Relaxed crystal structures

CuScO3 (P63/mmc), relaxed in r2SCAN:
{"group": "P6_3/mmc", "cell": {"a": 3.391, "c": 10.758}, "sites": [["Sc", "2a", 0, 0, 0], ["Cu", "2c", "1/3", "2/3", 0.25], ["O", "2b", 0, 0, 0.25], ["O", "4f", "1/3", "2/3", 0.0816]]}

BaLaCuO4 (I4mm), relaxed in PBEsol:
{"group": "I4mm", "cell": {"a": 3.891, "c": 12.649}, "sites": [["Cu", "2a", 0, 0, 0], ["La", "2a", 0, 0, 0.3631], ["Ba", "2a", 0, 0, 0.6426], ["O", "4b", 0, 0.5, 0.9894], ["O", "2a", 0, 0, 0.1754], ["O", "2a", 0, 0, 0.8422]]}

BaLaCuO4 (P4/nmm), relaxed in r2SCAN:
{"group": "P4/nmm", "origin": 2, "cell": {"a": 3.979, "c": 13.118}, "sites": [["Cu", "2c", 0.25, 0.25, 0.2588], ["La", "2c", 0.25, 0.25, 0.9016], ["Ba", "2c", 0.25, 0.25, 0.6127], ["O", "4f", 0.75, 0.25, 0.2384], ["O", "2c", 0.25, 0.25, 0.4071], ["O", "2a", 0.75, 0.25, 0]]}

BaLaCuO4 (C2/m), relaxed in r2SCAN:
{"group": "C2/m", "cell": {"a": 13.576, "b": 3.872, "c": 7.82, "beta": 108.02}, "sites": [["Cu", "2a", 0, 0, 0], ["Cu", "2c", 0, 0, 0.5], ["La", "4i", 0.6342, 0, 0.8209], ["Ba", "4i", 0.6451, 0, 0.3239], ["O", "4i", 0.1706, 0, 0.0636], ["O", "4i", 0.1559, 0, 0.6085], ["O", "4i", 0.0003, 0, 0.7532], ["O", "2b", 0, 0.5, 0], ["O", "2d", 0, 0.5, 0.5]]}
